Relaxed surfaces of Li2Pt2Ti2O9 (P-3c1)

Miller indices refer to the conventional cell with roughly a = 5.1 Å, c = 13.8 Å. A slab's termination, or an adsorbate's site, needn't be the most stable one. Unless it was free, the lattice is the bulk crystal's, which may come from another functional.

A (11-22) slab (20 Li, 90 O, 20 Pt and 20 Ti atoms), relaxed in r2SCAN:
150
Lattice="8.8429 0 0 0 14.7651 0 0 0 27.2357" pbc="T T F"
O 0.102 12.17 7.281
O 3.016 11.54 7.465
O 6.32 11.055 7.578
O 4.222 5.354 7.701
Li 4.491 10.432 8.01
O 1.342 5.867 8.057
O 8.788 8.644 8.074
Pt 1.685 12.338 8.313
Li 8.841 2.422 8.426
Pt 2.701 4.451 8.383
Ti 7.22 9.607 8.364
O 6.966 5.991 8.533
O 2.87 8.383 8.517
O 5.858 8.464 8.515
Pt 7.469 12.363 8.48
O 4.192 3.217 8.635
Pt 5.639 4.519 8.66
Ti 1.29 7.571 8.657
Li 8.58 5.068 8.914
O 1.397 3.376 9.215
O 2.814 0.74 9.336
O 8.741 0.869 9.339
O 7.259 3.343 9.295
O 5.805 0.735 9.38
O 0.23 13.082 9.393
Li 4.388 14.197 9.56
Ti 6.088 7.1 9.783
O 6.125 12.626 9.916
O 2.745 12.9 9.899
Ti 1.424 14.728 9.916
O 4.345 10.404 10.026
Li 4.227 1.926 10.133
O 7.399 10.122 10.069
O 1.754 10.259 10.149
Ti 7.132 1.235 10.295
Ti 3.169 8.792 10.317
O 5.796 5.169 10.59
O 1.494 7.648 10.569
O 4.459 7.543 10.725
Li 0.175 9.501 10.765
O 0.077 5.147 10.858
O 7.372 7.584 10.923
O 2.693 5.223 11.053
Pt 5.976 11.04 11.097
Pt 1.42 3.702 11.188
Pt 7.29 3.947 11.224
Pt 2.962 11.359 11.178
O 5.978 2.478 11.529
O 8.644 2.54 11.532
O 7.321 14.663 11.64
O 1.456 0.019 11.761
O 2.895 2.43 11.805
O 4.429 14.688 11.754
Li 4.367 5.7 11.853
Ti 1.529 6.292 12.027
Li 8.802 13.201 12.042
O 4.645 12.09 12.166
Ti 5.918 13.663 12.233
O 3.021 9.628 12.264
O 7.242 11.989 12.316
O 6.028 9.558 12.528
O 1.508 11.928 12.493
O 8.681 9.51 12.596
Ti 2.989 0.495 12.73
Ti 7.396 7.823 12.757
Li 0.035 1.169 12.948
O 1.444 4.408 13.074
O 0.001 6.819 13.146
Li 4.464 8.557 13.064
O 7.197 4.263 13.22
O 5.922 6.797 13.239
O 2.862 6.905 13.18
O 4.586 4.293 13.294
Pt 1.503 10.213 13.541
Pt 5.896 2.795 13.554
Pt 2.947 3.143 13.682
Pt 7.34 10.491 13.695
O 4.257 1.645 13.942
O 1.646 1.675 14.016
O 2.921 13.907 13.997
O 5.981 13.799 14.056
O 8.842 13.884 14.089
O 7.399 1.531 14.162
Li 4.379 12.147 14.172
Li 8.808 4.769 14.288
Ti 5.854 5.444 14.506
Ti 1.447 12.881 14.479
O 0.162 11.194 14.64
O 7.335 8.775 14.743
O 2.814 11.146 14.708
O 1.601 8.714 14.919
Ti 2.925 7.04 15.002
O 5.822 11.075 14.971
O 4.198 8.614 15.07
Li 0.041 7.503 15.193
Ti 7.314 14.411 15.208
Li 4.476 0.238 15.383
O 5.948 3.508 15.43
O 7.387 5.919 15.475
O 4.414 6.016 15.482
O 1.522 6.041 15.596
O 0.199 3.398 15.704
O 2.865 3.461 15.706
Pt 1.553 1.992 16.012
Pt 7.423 2.236 16.047
Pt 5.881 9.345 16.057
Pt 2.866 9.664 16.139
O 6.15 0.716 16.183
O 1.471 13.119 16.313
O 8.766 0.792 16.377
Li 8.668 11.203 16.471
O 4.384 13.161 16.511
O 3.047 0.77 16.646
O 7.349 13.056 16.666
Ti 1.711 4.704 16.94
Ti 5.674 11.912 16.919
Li 4.616 4.012 17.103
O 7.089 10.445 17.086
O 4.497 10.3 17.21
O 1.443 10.581 17.167
Ti 7.418 5.976 17.32
O 6.098 7.803 17.337
O 2.718 8.078 17.32
Ti 2.755 13.603 17.453
Li 4.455 6.507 17.676
O 8.612 7.621 17.843
O 1.584 2.595 17.941
O 0.102 5.069 17.897
O 3.038 5.203 17.855
O 6.028 5.199 17.9
O 7.446 2.562 18.021
Li 0.263 0.871 18.321
Pt 3.204 1.419 18.576
O 4.651 2.721 18.601
Ti 7.553 13.132 18.579
O 2.985 12.24 18.721
O 5.973 12.321 18.719
O 1.877 14.713 18.703
Li 0.002 3.517 18.81
Pt 1.374 8.34 18.756
Pt 6.142 1.488 18.853
Pt 7.158 8.366 18.923
Ti 1.622 11.097 18.872
O 7.5 0.071 19.179
Li 4.352 10.272 19.226
O 0.055 12.059 19.161
O 4.62 0.585 19.534
O 2.522 9.648 19.658
O 5.827 9.163 19.771
O 8.741 8.533 19.955

A (01-16) slab (20 Li, 90 O, 20 Pt and 20 Ti atoms), relaxed in r2SCAN with the first 50 atoms held:
150
Lattice="5.1054 0 0 0 29.9284 0 0 0 24.4243" pbc="T T F"
Pt 2.553 1.826 10.649
Pt 0 16.79 10.649
O 3.588 0.075 10.844
Li 0 13.36 10.849
O 4.07 15.039 10.844
Li 2.553 28.324 10.849
O 4.336 5.19 10.934
O 3.436 10.085 10.873
O 3.322 20.154 10.934
O 4.223 25.049 10.873
O 0.769 1.224 11.444
O 1.784 16.188 11.444
O 1.517 6.338 11.534
Li 2.553 8.017 11.528
O 0.883 11.293 11.504
O 1.035 21.302 11.534
Li 0 22.982 11.528
O 1.67 26.257 11.504
Pt 2.553 4.588 11.728
Pt 0 19.552 11.728
O 4.357 7.519 12.151
Ti 2.553 10.968 12.247
O 3.34 12.648 12.212
Ti 2.553 14.329 12.177
O 3.301 22.483 12.151
Ti 0 25.932 12.247
O 4.318 27.613 12.212
Ti 0 29.293 12.177
O 3.301 2.814 12.274
O 4.357 17.778 12.274
Pt 0 5.745 12.696
Pt 2.553 20.709 12.696
Li 0 2.315 12.896
O 1.035 3.994 12.89
O 0.883 14.004 12.92
Li 2.553 17.279 12.896
O 1.517 18.959 12.89
O 1.67 28.968 12.92
O 1.784 9.109 12.981
O 0.769 24.073 12.981
O 3.322 5.143 13.49
O 4.336 20.107 13.49
O 4.223 0.248 13.551
O 4.07 10.257 13.581
Li 0 11.937 13.575
O 3.436 15.212 13.551
O 3.588 25.222 13.581
Li 2.553 26.901 13.575
Pt 0 8.507 13.775
Pt 2.553 23.471 13.775
O 2.684 7.72 6.913
O 4.974 22.684 6.913
O 1.376 13.506 7.167
O 1.177 28.47 7.167
Li 3.274 9.416 7.44
O 2.245 11.24 7.408
Li 4.384 24.38 7.44
O 0.307 26.204 7.408
O 0.933 3.471 7.459
O 1.619 18.435 7.459
Li 0.242 14.929 7.682
Li 2.311 29.893 7.682
Pt 0.492 11.832 7.792
Pt 2.061 26.797 7.792
Pt 3.089 13.012 7.851
Pt 4.569 27.977 7.851
O 3.303 4.839 8.004
O 4.355 19.803 8.004
Ti 2.567 6.584 8.142
O 3.485 14.884 8.064
Ti 5.091 21.549 8.142
O 4.173 29.849 8.064
Ti 2.345 3.311 8.31
Ti 0.207 18.275 8.31
O 4.874 10.105 8.361
O 2.784 25.069 8.361
O 0.801 6.259 8.752
O 1.751 21.224 8.752
O 1.744 1.251 8.894
Li 4.979 4.339 8.883
O 0.808 16.215 8.894
Li 2.679 19.304 8.883
O 4.404 12.501 9.13
O 3.254 27.465 9.13
O 4.044 2.362 9.419
O 3.614 17.326 9.419
O 3.453 7.428 9.554
O 4.205 22.392 9.554
Pt 5.091 0.642 9.675
Pt 2.567 15.607 9.675
O 1.734 3.618 10.15
Ti 5.096 7 10.168
Ti 5.096 10.198 10.209
O 0.819 18.582 10.15
Ti 2.563 21.964 10.168
Ti 2.562 25.162 10.209
O 1.809 13.934 10.295
O 0.744 28.898 10.295
O 0.85 8.644 10.369
O 1.703 23.608 10.369
O 1.703 1.689 14.056
O 1.809 11.363 14.129
O 0.85 16.653 14.056
O 0.744 26.327 14.129
Ti 2.562 0.135 14.216
Ti 5.096 15.099 14.216
Ti 2.563 3.333 14.256
O 0.819 6.715 14.274
Ti 5.096 18.297 14.256
O 1.734 21.679 14.274
Pt 2.567 9.69 14.75
Pt 5.091 24.654 14.75
O 4.205 2.904 14.87
O 3.453 17.869 14.87
O 3.614 7.971 15.005
O 4.044 22.935 15.005
O 4.404 12.796 15.294
O 3.254 27.76 15.294
Li 2.679 5.993 15.542
O 0.808 9.081 15.531
Li 4.979 20.957 15.542
O 1.744 24.046 15.531
O 1.751 4.073 15.673
O 0.801 19.037 15.673
O 2.784 0.227 16.064
Ti 0.207 7.022 16.115
O 4.874 15.192 16.064
Ti 2.345 21.986 16.115
Ti 5.091 3.748 16.282
Ti 2.567 18.712 16.282
O 4.355 5.494 16.42
O 3.485 10.412 16.36
O 3.303 20.458 16.42
O 4.173 25.377 16.36
Pt 3.089 12.284 16.574
Pt 0.492 13.464 16.632
Pt 4.569 27.249 16.574
Pt 2.061 28.429 16.632
Li 0.242 10.368 16.742
Li 2.311 25.332 16.742
Li 4.384 0.917 16.984
O 1.619 6.861 16.965
O 2.245 14.057 17.017
Li 3.274 15.881 16.984
O 0.933 21.825 16.965
O 0.307 29.021 17.017
O 1.376 11.791 17.257
O 1.177 26.755 17.257
O 4.974 2.612 17.512
O 2.684 17.577 17.512

A (10-15) slab (20 Li, 90 O, 20 Pt and 20 Ti atoms), relaxed in r2SCAN with the first 63 atoms held:
150
Lattice="5.1054 0 0 2.5527 26.0896 0 0 0 27.9735" pbc="T T F"
O 5.875 11.818 11.56
O 3.34 20.368 11.639
O 3.322 2.829 11.718
Li 5.105 10.013 11.768
Ti 2.553 8.377 11.933
O 4.357 15.52 11.939
O 1.67 6.746 12.001
Pt 5.105 13.619 11.971
O 6.623 24.087 12.046
O 1.035 1.731 12.406
O 3.301 10.298 12.512
Pt 2.553 12.199 12.481
Ti 5.105 17.441 12.519
O 5.988 19.072 12.451
Li 2.553 15.805 12.684
O 4.336 22.989 12.734
O 4.318 5.45 12.813
O 1.784 14 12.892
Li 5.105 21.184 12.942
O 3.301 0.602 13.113
Ti 2.553 19.549 13.107
Pt 5.105 24.791 13.145
O 1.035 9.169 13.22
O 3.436 17.917 13.175
O 1.67 4.154 13.625
O 4.07 12.902 13.58
Ti 2.553 2.523 13.693
O 6.91 21.47 13.686
Pt 2.553 23.37 13.654
Li 5.105 0.887 13.858
O 3.322 8.071 13.908
O 5.892 16.621 13.987
Li 2.553 6.266 14.116
O 3.322 25.172 14.066
O 4.223 2.999 14.349
Ti 5.105 4.631 14.281
Pt 2.553 9.872 14.319
O 1.805 11.773 14.287
O 4.07 20.341 14.394
Pt 5.105 8.452 14.828
O 3.436 15.326 14.799
O 6.141 24.074 14.754
O 0.748 6.552 14.86
Ti 2.553 13.694 14.867
Li 5.105 12.058 15.032
O 6.889 19.243 15.082
O 1.766 1.703 15.161
O 4.336 10.254 15.24
Li 2.553 17.438 15.29
O 5.988 14.171 15.523
Ti 5.105 15.802 15.455
Pt 2.553 21.044 15.493
O 3.301 22.945 15.461
O 3.588 5.423 15.568
O 1.517 9.156 15.928
O 4.223 0.408 15.973
O 4.357 17.723 16.034
Pt 5.105 19.624 16.002
Ti 2.553 24.866 16.041
Li 5.105 23.23 16.206
O 0.769 4.325 16.256
O 3.34 12.875 16.335
O 5.875 21.425 16.414
O 3.872 5.536 7.484
O 1.584 4.727 7.917
Pt 2.365 6.553 7.988
O 2.925 8.501 8.182
Li 2.503 3.079 8.555
O 1.455 11.512 8.695
O 6.347 16.729 8.673
Pt 5.042 5.014 8.898
O 4.369 3.147 8.988
O 0.738 6.855 9.031
Ti 2.522 9.982 9.089
O 3.508 15.868 9.134
O 2.489 19.62 9.142
Pt 2.729 17.731 9.195
Li 4.638 8.242 9.296
O 6.094 24.004 9.39
O 4.169 10.656 9.57
O 1.629 1.839 9.747
Ti 5.282 12.117 9.77
O 3.557 22.606 9.873
O 5.816 14.075 10.118
Pt 5.185 16.132 10.099
O 3.686 5.564 10.225
Ti 2.524 21.183 10.19
Li 2.593 14.672 10.265
O 4.411 17.915 10.325
O 4.302 0.719 10.447
Li 7.523 24.957 10.431
O 1.679 9.328 10.526
Ti 5.166 23.353 10.597
Pt 5.13 2.474 10.696
O 0.803 4.433 10.664
Li 5.093 19.755 10.765
O 5.962 21.511 10.766
O 3.553 12.995 10.863
O 4.192 7.995 11.224
Pt 2.573 1.049 11.299
Ti 5.035 6.182 11.346
O 4.37 25.223 11.306
O 6.554 16.597 11.419
Li 2.554 4.634 11.458
Li 5.105 2.211 16.317
Ti 2.493 0.928 16.638
Pt 5.068 6.095 16.679
O 4.317 8.07 16.674
O 4.229 25.305 16.746
O 1.629 16.539 16.812
Pt 2.591 4.532 17.114
O 5.856 11.707 17.103
O 3.569 20.309 17.084
Ti 4.978 10.05 17.257
Li 2.504 8.471 17.426
O 4.381 15.41 17.43
Li 5.338 13.782 17.485
O 6.802 24.059 17.501
O 3.579 2.305 17.573
Ti 2.398 12.193 17.713
O 1.158 1.678 17.805
Pt 5.143 17.226 17.848
O 5.853 19.143 17.828
O 1.355 6.885 17.963
O 3.433 10.621 18.003
O 4.167 5.118 18.251
Pt 2.584 15.796 18.411
O 4.193 22.846 18.379
Li 5.075 24.628 18.391
O 2.017 13.748 18.489
Ti 5.009 21.033 18.546
Li 5.077 3.227 18.677
O 3.429 17.523 18.743
Li 2.694 19.381 18.692
O 5.808 9.357 18.758
Ti 2.524 23.204 18.923
O 1.921 4.004 19.003
O 3.209 0.16 19.239
Pt 2.513 1.981 19.221
Ti 2.47 5.898 19.187
Ti 5.389 7.664 19.348
O 6.621 21.775 19.265
O 6.105 16.419 19.37
O 3.632 7.375 19.453
O 4.102 20.328 19.735
O 2.657 24.664 20.119
Pt 4.957 0.435 20.189
O 4.128 2.243 20.258
O 1.266 6.621 20.436
O 1.306 1.472 20.662

A (10-10) slab (12 Li, 54 O, 12 Pt and 12 Ti atoms), relaxed in r2SCAN:
90
Lattice="5.1054 0 0 0 13.8544 0 0 0 27.9643" pbc="T T F"
O 3.461 10.326 7.374
O 2.988 5.615 7.514
Li 4.789 9.083 7.602
Li 5.085 11.799 7.594
O 1.761 12.547 7.612
Pt 2.35 7.087 8.567
Ti 2.535 11.068 8.604
O 4.205 3.337 8.818
O 0.777 10.263 8.785
Pt 2.462 0.019 8.879
O 0.931 5.855 8.927
O 4.014 12.657 8.874
O 0.713 1.038 8.985
O 4.036 7.946 9.013
Ti 2.85 4.499 9.055
O 1.65 3.431 10.095
O 1.352 8.112 10.121
Ti 0.066 2.576 10.164
O 1.683 12.671 10.189
O 3.521 1.065 10.266
Pt 5 6.779 10.297
O 3.392 10.374 10.275
Pt 5.043 13.644 10.33
O 3.506 5.477 10.41
Ti 5.05 9.663 10.353
O 0.747 1.091 11.606
O 4.311 8.087 11.647
Li 2.567 1.899 11.73
Li 2.487 8.843 11.705
O 4.399 3.343 11.777
O 0.791 10.437 11.784
Li 2.561 11.788 11.771
Li 2.494 4.945 11.92
O 0.748 5.843 11.887
O 4.311 12.697 11.971
Ti 5.072 4.241 13.181
Pt 5.103 7.093 13.25
Pt 5.103 0.155 13.25
O 1.702 3.505 13.259
O 3.592 5.777 13.263
O 3.427 10.409 13.334
Ti 5.097 11.202 13.311
O 1.506 12.695 13.282
O 3.318 1.138 13.388
O 1.77 8.067 13.413
O 4.231 3.445 14.63
O 0.783 5.787 14.551
O 4.34 12.717 14.576
O 1.047 1.159 14.683
Ti 2.561 2.652 14.654
Pt 2.555 6.761 14.714
O 4.066 8.077 14.701
O 0.851 10.349 14.705
Pt 2.555 13.699 14.714
Ti 2.586 9.613 14.783
O 3.347 1.158 15.994
Li 0.059 8.91 16.044
O 1.805 8.012 16.077
Li 5.097 2.066 16.194
O 1.761 3.418 16.18
O 3.259 10.511 16.188
Li 5.091 11.956 16.234
Li 0.065 5.012 16.259
O 3.347 5.767 16.318
O 1.806 12.763 16.359
Pt 2.615 0.21 17.634
Ti 2.608 4.191 17.612
O 4.152 8.378 17.554
O 4.266 3.48 17.69
Pt 2.659 7.076 17.667
O 4.137 12.79 17.698
O 0.87 1.184 17.775
O 1.201 5.742 17.843
Ti 2.487 11.279 17.8
O 0.903 10.424 17.87
Ti 4.808 9.355 18.91
O 3.622 5.908 18.952
O 1.622 7.999 19.038
O 1.839 12.817 18.979
O 3.644 1.197 19.09
O 3.453 10.518 19.147
Pt 0.091 13.836 19.085
O 1.776 3.592 19.179
Ti 0.018 2.787 19.36
Pt 0.203 6.767 19.397
O 0.792 1.307 20.352
Li 2.573 2.055 20.37
Li 2.869 4.772 20.363
O 4.671 8.24 20.451
O 4.197 3.528 20.59

A (10-12) slab (12 Li, 54 O, 12 Pt and 12 Ti atoms), relaxed in r2SCAN with the first 36 atoms held:
90
Lattice="5.1054 0 0 0 16.4359 0 0 0 25.8182" pbc="T T F"
O 4.07 2.845 11.014
O 3.588 11.063 11.014
O 3.436 5.557 11.077
O 4.223 13.775 11.077
O 3.301 0.035 11.166
O 4.357 8.253 11.166
Ti 0 6.269 11.466
Ti 2.553 14.487 11.466
Ti 2.553 4.112 11.837
Ti 0 12.33 11.837
O 1.805 2.128 12.137
O 0.748 10.346 12.137
O 0.883 4.824 12.226
O 1.67 13.042 12.226
O 1.517 7.536 12.289
O 1.035 15.754 12.289
Li 0 2.705 12.688
Li 2.553 10.923 12.688
Pt 2.553 0.425 12.981
Pt 0 8.642 12.981
O 4.336 6.839 13.381
O 3.322 15.057 13.381
O 3.34 4.001 13.515
O 4.318 12.219 13.515
O 4.336 1.163 13.649
O 3.322 9.381 13.649
Pt 2.553 7.578 14.049
Pt 0 15.796 14.049
Li 0 5.297 14.342
Li 2.553 13.515 14.342
O 1.517 0.466 14.741
O 1.035 8.684 14.741
O 0.883 3.178 14.804
O 1.67 11.396 14.804
O 1.805 5.874 14.893
O 0.748 14.092 14.893
O 1.045 7.388 7.258
O 1.508 15.606 7.258
O 0.684 2.036 7.387
O 1.868 10.254 7.387
Ti 0.297 0.357 7.941
Ti 2.256 8.575 7.941
Ti 5.04 6.29 8.275
Ti 2.618 14.508 8.275
O 4.553 4.534 8.38
O 3.105 12.752 8.38
O 3.465 7.091 8.482
O 4.193 15.309 8.482
O 3.605 1.624 8.571
O 4.053 9.842 8.571
Pt 0.021 2.755 9.134
Li 2.792 5.054 9.144
Pt 2.532 10.973 9.134
Li 4.866 13.272 9.144
O 0.81 0.92 9.683
O 1.743 9.138 9.683
O 1.826 3.534 9.854
O 0.878 6.376 9.853
O 0.726 11.752 9.854
O 1.675 14.594 9.853
Pt 2.588 1.738 10.31
Pt 5.07 9.956 10.31
Li 2.571 7.622 10.692
Li 5.088 15.84 10.692
Ti 2.477 3.874 15.16
Ti 0.076 12.092 15.16
Ti 5.101 1.701 15.702
Ti 2.558 9.919 15.702
O 3.362 7.977 15.874
O 4.296 16.195 15.874
O 3.418 2.53 16.073
O 4.166 5.225 16.083
O 4.24 10.748 16.073
O 3.492 13.443 16.083
Li 2.395 0.267 16.409
Li 0.158 8.485 16.409
Pt 2.605 6.293 16.722
Pt 5.053 14.511 16.722
O 1.799 4.525 17.148
O 0.754 12.743 17.148
O 0.892 1.621 17.158
O 1.66 9.839 17.158
O 1.018 7.04 17.558
O 1.535 15.258 17.558
Li 2.251 2.755 17.654
Li 0.302 10.973 17.654
Pt 0.029 5.428 17.759
Pt 2.524 13.646 17.759
O 3.564 6.294 18.447
O 4.094 14.512 18.447

A (10-11) slab (12 Li, 54 O, 12 Pt and 12 Ti atoms), relaxed in r2SCAN:
90
Lattice="5.1054 0 0 2.5527 14.5428 0 0 0 28.5075" pbc="T T F"
Li 4.952 4.616 7.575
O 5.585 12.711 7.743
O 5.149 0.416 7.777
O 3.186 5.172 7.769
O 4.339 2.859 8.372
Pt 6.924 13.503 8.544
Ti 2.833 3.777 9.012
O 0.99 4.998 9.043
O 3.415 9.935 9.106
Pt 2.45 6.335 9.201
Ti 5.236 1.592 9.366
Li 5.026 11.009 9.412
O 1.8 2.207 9.52
O 4.13 7.064 9.858
O 6.805 12.062 9.91
O 3.07 14.187 10.038
O 5.937 9.536 10.469
Ti 2.636 10.206 10.549
O 3.524 4.224 10.568
Pt 5.045 5.527 10.705
Li 2.542 0.731 10.884
O 1.393 6.891 10.878
O 4.405 1.752 11.066
O 4.051 11.691 11.115
Ti 5.085 8.307 11.429
Pt 2.504 12.902 11.485
O 3.412 8.966 11.785
Li 2.477 3.357 11.86
O 0.761 4.123 11.949
O 5.835 13.799 11.925
O 4.336 6.349 12.361
O 6.882 11.343 12.473
O 1.697 1.516 12.556
Li 2.519 7.144 12.631
Ti 5.076 2.222 12.736
Pt 5.084 12.177 12.804
O 5.897 8.525 13.154
O 3.548 13.44 13.157
O 3.617 3.663 13.271
Pt 5.109 4.948 13.6
Li 2.584 9.995 13.631
Ti 2.508 0.279 13.749
O 4.214 1.043 13.84
O 1.771 5.858 14.031
O 4.396 10.702 14.04
O 0.782 3.308 14.477
O 5.815 13.007 14.468
O 3.444 8.123 14.667
Ti 5.15 8.887 14.758
Pt 2.549 4.218 14.907
Li 2.521 13.713 14.877
O 4.041 5.503 15.237
O 1.761 0.641 15.354
O 6.662 10.268 15.351
Pt 5.127 11.531 15.704
Ti 2.582 6.944 15.772
Li 5.139 2.022 15.876
O 5.961 7.65 15.952
O 3.328 12.366 16.034
O 3.323 2.817 16.146
O 1.792 5.043 16.558
Li 5.181 5.809 16.647
O 4.375 9.91 16.582
O 4.246 0.2 16.723
Pt 2.601 10.806 17.022
Ti 2.573 0.859 17.079
O 3.253 7.414 17.442
O 6.16 12.017 17.393
O 1.16 2.275 17.63
Li 5.117 8.435 17.623
Pt 2.613 3.639 17.803
O 4.134 4.942 17.939
Ti 2.469 13.503 17.959
O 4.274 14.173 18.039
O 2.036 9.522 18.47
O 3.528 2.102 18.649
O 3.405 11.646 18.598
O 5.859 6.959 18.988
Ti 2.423 7.574 19.141
Li 5.185 12.7 19.095
Pt 5.208 2.831 19.306
O 6.796 13.773 19.401
O 1.563 4.168 19.464
Ti 4.825 5.388 19.496
Pt 3.287 10.206 19.964
O 3.319 6.306 20.135
O 4.472 3.994 20.738
O 2.51 8.75 20.73
O 4.625 10.997 20.764
Li 2.706 4.55 20.932
